Relaxed crystal structures

Ba3Mn2As2Te2 (I4/mmm), relaxed in r2SCAN+rVV10:
{"group": "I4/mmm", "cell": {"a": 4.175, "c": 30.211}, "sites": [["Ba", "2a", 0, 0, 0], ["Ba", "4e", 0, 0, 0.1399], ["Mn", "4d", 0, 0.5, 0.25], ["As", "4e", 0, 0, 0.2985], ["Te", "4e", 0, 0, 0.4303]]}

BaMnCuAsTe (P4/nmm), relaxed in r2SCAN+rVV10:
{"group": "P4/nmm", "origin": 1, "cell": {"a": 4.195, "c": 13.729}, "sites": [["Mn", "2a", 0, 0, 0], ["Cu", "2b", 0, 0, 0.5], ["As", "2c", 0, 0.5, 0.1058], ["Ba", "2c", 0, 0.5, 0.7579], ["Te", "2c", 0, 0.5, 0.3834]]}

Ba2Mn2ZnAs2Te2 (P-4m2), relaxed in r2SCAN+rVV10:
{"group": "P-4m2", "cell": {"a": 4.203, "c": 13.82}, "sites": [["Mn", "1a", 0, 0, 0], ["Mn", "1b", 0.5, 0.5, 0], ["Zn", "1d", 0, 0, 0.5], ["As", "2g", 0, 0.5, 0.105], ["Ba", "2g", 0, 0.5, 0.7596], ["Te", "2g", 0, 0.5, 0.3836]]}

Ba3Mn4Zn3As4Te4 (I-4m2), relaxed in r2SCAN+rVV10:
{"group": "I-4m2", "cell": {"a": 4.204, "c": 53.337}, "sites": [["Zn", "2a", 0, 0, 0], ["Te", "4f", 0, 0.5, 0.0292], ["Zn", "4e", 0, 0, 0.4418], ["Te", "4f", 0, 0.5, 0.9115], ["Ba", "4f", 0, 0.5, 0.1258], ["As", "4f", 0, 0.5, 0.8392], ["Mn", "4e", 0, 0, 0.188], ["Mn", "4e", 0, 0, 0.312], ["As", "4f", 0, 0.5, 0.2152], ["Ba", "2d", 0, 0.5, 0.75]]}

Ba2Mn2BeAs2Te2 (P-4m2), relaxed in r2SCAN+rVV10:
{"group": "P-4m2", "cell": {"a": 4.145, "c": 13.551}, "sites": [["Mn", "1a", 0, 0, 0], ["Mn", "1b", 0.5, 0.5, 0], ["Be", "1d", 0, 0, 0.5], ["As", "2g", 0, 0.5, 0.1089], ["Ba", "2g", 0, 0.5, 0.7523], ["Te", "2g", 0, 0.5, 0.397]]}

Ba2Zn5Mn2As2Te4Se2 (P-4m2), relaxed in r2SCAN+rVV10:
{"group": "P-4m2", "cell": {"a": 4.169, "c": 25.673}, "sites": [["Mn", "1a", 0, 0, 0], ["Mn", "1b", 0.5, 0.5, 0], ["As", "2g", 0, 0.5, 0.0571], ["Ba", "2g", 0, 0.5, 0.869], ["Se", "2g", 0, 0.5, 0.2005], ["Zn", "2e", 0, 0, 0.2561], ["Te", "2g", 0, 0.5, 0.6833], ["Zn", "2f", 0.5, 0.5, 0.3776], ["Te", "2g", 0, 0.5, 0.4388], ["Zn", "1d", 0, 0, 0.5]]}

Ba2Zn11Mn2As2Te6Se6 (P-4m2), relaxed in r2SCAN+rVV10:
{"group": "P-4m2", "cell": {"a": 4.148, "c": 42.804}, "sites": [["Mn", "1a", 0, 0, 0], ["Mn", "1b", 0.5, 0.5, 0], ["As", "2g", 0, 0.5, 0.0344], ["Ba", "2g", 0, 0.5, 0.9211], ["Se", "2g", 0, 0.5, 0.1206], ["Zn", "2e", 0, 0, 0.1539], ["Se", "2g", 0, 0.5, 0.8152], ["Zn", "2f", 0.5, 0.5, 0.2159], ["Se", "2g", 0, 0.5, 0.2473], ["Zn", "2e", 0, 0, 0.2789], ["Te", "2g", 0, 0.5, 0.6843], ["Zn", "2f", 0.5, 0.5, 0.3525], ["Te", "2g", 0, 0.5, 0.3894], ["Zn", "2e", 0, 0, 0.4262], ["Te", "2g", 0, 0.5, 0.5369], ["Zn", "1c", 0.5, 0.5, 0.5]]}

Sr3Mn2Sb2Te2 (R-3m), relaxed in r2SCAN+rVV10:
{"group": "R-3m", "cell": {"a": 4.621, "c": 46.503}, "sites": [["Sr", "3a", 0, 0, 0], ["Sr", "6c", 0, 0, 0.4174], ["Te", "6c", 0, 0, 0.2912], ["Sb", "6c", 0, 0, 0.128], ["Mn", "6c", 0, 0, 0.1864]]}

Ba2Zn11Mn2As2Te6Se6 (P2221), relaxed in r2SCAN+rVV10:
{"group": "P222_1", "cell": {"a": 42.869, "b": 5.86, "c": 5.856}, "sites": [["Mn", "2d", 0.5, 0.2506, 0.25], ["Mn", "2d", 0.5, 0.7494, 0.25], ["As", "2a", 0.4658, 0, 0], ["As", "2b", 0.5347, 0.5, 0], ["Ba", "2a", 0.5782, 0, 0], ["Ba", "2b", 0.4211, 0.5, 0], ["Se", "2a", 0.9658, 0, 0], ["Te", "2b", 0.0342, 0.5, 0], ["Se", "2b", 0.8975, 0.5, 0], ["Te", "2a", 0.1025, 0, 0], ["Se", "2b", 0.1708, 0.5, 0], ["Te", "2a", 0.8291, 0, 0], ["Se", "2a", 0.2391, 0, 0], ["Te", "2b", 0.7606, 0.5, 0], ["Se", "2a", 0.6922, 0, 0], ["Te", "2b", 0.3072, 0.5, 0], ["Se", "2b", 0.6219, 0.5, 0], ["Te", "2a", 0.3759, 0, 0], ["Zn", "2c", 0, 0.2259, 0.25], ["Zn", "4e", 0.0684, 0.7499, 0.2741], ["Zn", "4e", 0.1367, 0.2738, 0.25], ["Zn", "4e", 0.205, 0.7491, 0.2263], ["Zn", "4e", 0.2734, 0.2236, 0.2498], ["Zn", "4e", 0.3414, 0.7399, 0.28]]}
